Relaxed point defects in PaTaC2 (Pnma)

Each is one defect in a periodic cell, named by the atoms that it adds and removes. Nearby atoms may have rearranged, and its site needn't be the most stable one. Unless it was free, the lattice is the bulk crystal's, which may come from another functional.

One C vacancy (C47Pa24Ta24), relaxed in r2SCAN:
95
Lattice="11.6489 0 0 -5.8244 10.0926 0 5.8244 0 11.2408" pbc="T T T"
C 4.323 0.841 0.09
C 10.133 0.841 0.085
C -1.499 4.212 0.08
C 4.329 4.198 0.081
C -1.496 7.576 0.081
C 4.326 7.562 0.08
Ta 3.406 2.523 1.175
Ta 9.229 2.541 1.174
Ta -2.415 5.89 1.169
Ta 3.409 5.884 1.169
Ta 3.404 9.234 1.174
Ta -2.418 9.252 1.175
Pa 0.477 0.841 1.58
Pa 6.305 0.841 1.581
Pa 0.487 4.206 1.58
Pa 6.315 4.205 1.585
Pa 0.491 7.57 1.585
Pa 6.312 7.569 1.58
C 4.882 2.521 2.757
C 10.711 2.527 2.762
C -0.939 5.888 2.75
C 4.885 5.887 2.75
C 4.886 9.248 2.762
C -0.942 9.254 2.757
C 1.976 2.523 2.864
C 7.79 2.528 2.861
C 1.973 5.889 2.866
C 7.797 5.885 2.866
C 1.966 9.246 2.861
C -3.848 9.252 2.864
Pa 3.398 0.841 4.04
Pa 9.21 0.841 4.022
Pa 3.401 4.209 4.034
Pa 9.225 4.205 4.037
Pa 3.401 7.57 4.037
Pa 9.226 7.566 4.034
Ta 12.147 2.524 4.436
Ta 0.496 5.883 4.448
Ta 6.32 5.891 4.448
Ta 6.323 9.251 4.436
Ta 6.316 2.523 4.451
Ta 0.491 9.251 4.451
C 7.227 0.841 5.535
C 1.416 4.21 5.537
C 7.232 4.204 5.534
C 1.407 7.571 5.534
C 7.241 7.564 5.537
C 13.052 0.841 5.6
C 4.413 2.524 5.708
C 10.232 2.507 5.694
C 4.419 5.892 5.708
C 10.243 5.883 5.708
C -1.412 9.25 5.708
C 4.407 9.268 5.694
Ta 11.126 0.841 6.736
Ta 5.316 0.841 6.798
Ta 5.327 4.209 6.795
Ta 11.157 4.183 6.79
Ta -0.498 7.566 6.795
Ta 5.333 7.591 6.79
Pa 8.247 2.521 7.201
Pa 2.441 2.555 7.178
Pa 2.43 5.897 7.202
Pa 8.254 5.878 7.202
Pa 8.265 9.22 7.178
Pa 2.423 9.253 7.201
C 9.764 0.841 8.397
C 15.406 0.841 8.359
C 3.856 4.208 8.377
C 9.681 4.186 8.377
C 3.857 7.588 8.377
C 9.68 7.566 8.377
C 6.761 0.841 8.485
C 6.766 4.203 8.485
C 12.586 4.194 8.486
C 0.942 7.572 8.485
C 6.762 7.581 8.486
Pa 5.342 2.532 9.658
Pa 11.139 2.535 9.681
Pa 5.339 5.893 9.657
Pa 11.164 5.882 9.657
Pa 5.314 9.239 9.681
Pa 11.166 9.243 9.658
Ta 8.247 0.841 10.069
Ta 14.138 0.841 10.145
Ta 8.239 4.2 10.065
Ta 14.06 4.201 10.063
Ta 2.414 7.575 10.065
Ta 8.236 7.574 10.063
C 13.156 2.525 11.138
C 7.332 9.25 11.138
C 7.325 2.52 11.154
C 7.33 5.884 11.153
C 13.154 5.89 11.153
C 1.5 9.255 11.154
